Relaxed structures: Fm-3m HoAs(100) on Im-3m W(100)

5 cells of HoAs(100) on 9 of W(100), with [031] along [001]; the film is strained by +4.0% and +4.0% in the plane and −1.0% along its normal. The learned potential PET-MAD placed the film on the substrate, for up to three pairs of terminations. DFT then relaxed up to 6 Å on each side of the interface, with the rest of the substrate held and the rest of the film rigid, and the same atoms of each slab alone.

The interface (20 As, 20 Ho and 72 W atoms), relaxed in r2SCAN+rVV10:
112
Lattice="9.4765 0 0 0 9.4765 0 0 0 35.84" pbc="T T F"
W 1.586 1.579 6.988
W 4.745 1.579 6.988
W 7.904 1.579 6.988
W 1.586 4.738 6.988
W 4.745 4.738 6.988
W 7.904 4.738 6.988
W 1.586 7.897 6.988
W 4.745 7.897 6.988
W 7.904 7.897 6.988
W 0.002 0.001 8.383
W 3.161 0.001 8.383
W 6.32 0.001 8.383
W 0.002 3.159 8.383
W 3.161 3.159 8.383
W 6.32 3.159 8.383
W 0.002 6.318 8.383
W 3.161 6.318 8.383
W 6.32 6.318 8.383
W 1.58 1.579 10.034
W 4.739 1.579 10.034
W 7.898 1.579 10.034
W 1.58 4.738 10.034
W 4.739 4.738 10.034
W 7.898 4.738 10.034
W 1.58 7.897 10.034
W 4.739 7.897 10.034
W 7.898 7.897 10.034
W 0 0 11.577
W 3.159 0 11.577
W 6.318 0 11.577
W 0 3.159 11.577
W 3.159 3.159 11.577
W 6.318 3.159 11.577
W 0 6.318 11.577
W 3.159 6.318 11.577
W 6.318 6.318 11.577
W 1.579 1.58 13.2
W 4.727 1.573 13.184
W 7.908 1.586 13.184
W 1.586 4.728 13.184
W 4.732 4.725 13.159
W 7.911 4.733 13.159
W 1.573 7.908 13.184
W 4.724 7.903 13.159
W 7.903 7.912 13.159
W 6.317 6.318 14.643
W 6.324 0.016 14.711
W 6.311 3.144 14.711
W 0.015 6.312 14.711
W 3.143 6.325 14.711
W 9.472 0.027 14.77
W 3.163 3.133 14.771
W 0.026 3.164 14.771
W 3.132 9.473 14.77
W 4.733 4.716 16.269
W 7.92 4.735 16.27
W 4.715 7.903 16.27
W 7.901 7.922 16.27
W 4.747 1.526 16.404
W 1.579 1.581 16.422
W 7.888 1.635 16.404
W 1.634 4.748 16.404
W 1.525 7.89 16.404
W 6.316 6.318 17.54
W 6.222 3.292 17.791
W 9.345 6.225 17.791
W 3.292 6.416 17.792
W 6.413 9.346 17.791
W 9.315 0.131 17.939
W 3.318 3.032 17.939
W 0.127 3.321 17.939
W 3.029 9.318 17.939
As 1.578 1.582 19.558
As 5.155 3.583 20.108
As 9.055 5.162 20.108
As 3.576 7.483 20.109
As 7.476 9.062 20.11
Ho 4.633 0.819 20.2
Ho 8 2.35 20.201
Ho 2.343 4.638 20.2
Ho 0.811 8.005 20.201
Ho 6.315 6.324 20.296
As 4.411 0.651 23.018
Ho 1.577 1.586 23.01
As 8.22 2.521 23.019
Ho 5.317 3.486 23.003
As 2.512 4.419 23.018
Ho 9.153 5.325 23.004
As 6.315 6.324 23.029
Ho 3.477 7.323 23.004
As 0.642 8.229 23.019
Ho 7.314 9.162 23.004
As 1.575 1.585 25.832
As 5.366 3.481 25.832
As 9.156 5.376 25.832
As 3.471 7.271 25.832
As 7.261 9.166 25.832
Ho 4.422 0.639 25.862
Ho 8.213 2.534 25.862
Ho 2.527 4.43 25.862
Ho 6.317 6.325 25.862
Ho 0.632 8.22 25.862
Ho 1.575 1.588 28.627
Ho 5.366 3.483 28.627
Ho 9.156 5.378 28.627
Ho 3.471 7.273 28.627
Ho 7.261 9.169 28.627
As 4.421 0.64 28.766
As 8.212 2.535 28.766
As 2.526 4.43 28.766
As 6.317 6.325 28.766
As 0.631 8.221 28.766

The strained slab of Fm-3m HoAs(100) alone (20 As and 20 Ho atoms), relaxed in r2SCAN+rVV10:
40
Lattice="9.4765 0 0 0 9.4765 0 0 0 22.4" pbc="T T F"
As 1.576 1.594 6.884
As 5.367 3.49 6.884
As 9.158 5.385 6.884
As 3.472 7.28 6.884
As 7.262 9.175 6.884
Ho 4.418 0.647 7.045
Ho 8.209 2.542 7.045
Ho 2.523 4.437 7.045
Ho 6.314 6.332 7.045
Ho 0.628 8.228 7.045
As 4.419 0.645 9.81
Ho 1.576 1.593 9.764
As 8.209 2.541 9.81
Ho 5.366 3.488 9.764
As 2.523 4.436 9.81
Ho 9.157 5.384 9.764
As 6.314 6.332 9.81
Ho 3.471 7.279 9.764
As 0.628 8.227 9.81
Ho 7.262 9.174 9.764
As 1.574 1.591 12.626
As 5.364 3.486 12.626
As 9.155 5.381 12.626
As 3.469 7.277 12.626
As 7.26 9.172 12.626
Ho 4.42 0.645 12.656
Ho 8.211 2.54 12.656
Ho 2.525 4.435 12.656
Ho 6.316 6.33 12.656
Ho 0.63 8.226 12.656
Ho 1.574 1.593 15.421
Ho 5.364 3.488 15.421
Ho 9.155 5.384 15.421
Ho 3.469 7.279 15.421
Ho 7.26 9.174 15.421
As 4.42 0.645 15.56
As 8.21 2.54 15.56
As 2.524 4.436 15.56
As 6.315 6.331 15.56
As 0.629 8.226 15.56
